Relaxed surfaces of Ca2CrRe2O12 (C2/c)

Miller indices refer to the conventional cell with roughly a = 7.5 Å, b = 11.4 Å, c = 11.6 Å, beta = 109.0°. A slab's termination, or an adsorbate's site, needn't be the most stable one. Unless it was free, the lattice is the bulk crystal's, which may come from another functional.

A (010) slab (8 Ca, 4 Cr, 48 O and 8 Re atoms), relaxed in r2SCAN:
68
Lattice="7.5502 0 0 -3.5771 10.8774 0 0 0 25.7164" pbc="T T F"
O -1.014 6.149 7.247
O -0.577 10.168 7.247
O 3.643 6.035 7.283
O 2.317 10.281 7.283
O -0.042 1.897 7.516
O 2.028 3.542 7.516
Ca 1.266 5.791 8.218
Re 5.083 6.441 8.154
Re 0.877 9.875 8.154
Ca -2.856 10.525 8.218
Cr 0.993 2.719 8.445
O -2.584 8.134 8.515
O 0.993 8.182 8.515
O 1.673 1.472 9.344
O 0.313 3.966 9.344
O 5.169 5.442 9.552
O 0.791 10.874 9.552
O 2.531 5.845 10.121
O 3.429 10.471 10.121
O 6.127 2.237 10.417
O 3.41 3.201 10.417
O -0.437 6.837 10.74
O -1.154 9.479 10.74
Re 6.569 0.819 11.272
Re 2.968 4.62 11.272
Ca 2.855 0.88 11.381
Ca -0.868 4.559 11.381
Cr -0.795 8.158 11.66
O 5.196 0.287 12.215
O 0.46 1.157 12.159
O 1.526 4.282 12.159
O 4.341 5.152 12.215
O -2.079 7.831 12.631
O 0.489 8.485 12.631
O 3.484 2.392 13.085
O 6.052 3.047 13.085
O -0.368 5.726 13.501
O -1.223 10.59 13.501
O 2.447 6.596 13.557
O 3.513 9.72 13.557
Cr 4.768 2.719 14.057
Ca 4.842 6.319 14.335
Ca 1.118 9.997 14.335
Re 1.005 6.258 14.444
Re -2.595 10.058 14.444
O 5.127 1.399 14.976
O 4.41 4.04 14.976
O 0.563 7.676 15.299
O -2.154 8.64 15.299
O 0.545 0.406 15.595
O 1.442 5.032 15.595
O 3.182 0.003 16.165
O -1.196 5.436 16.165
O 3.66 6.911 16.372
O 2.3 9.405 16.372
O 2.98 2.695 17.202
O 6.557 2.743 17.202
Cr 2.98 8.158 17.271
Ca 6.829 0.353 17.499
Ca 2.707 5.086 17.499
Re 3.096 1.002 17.563
Re -1.11 4.436 17.563
O 1.945 7.336 18.2
O 4.015 8.981 18.2
O 1.657 0.597 18.433
O 0.33 4.842 18.433
O 4.55 0.71 18.47
O 4.987 4.729 18.47
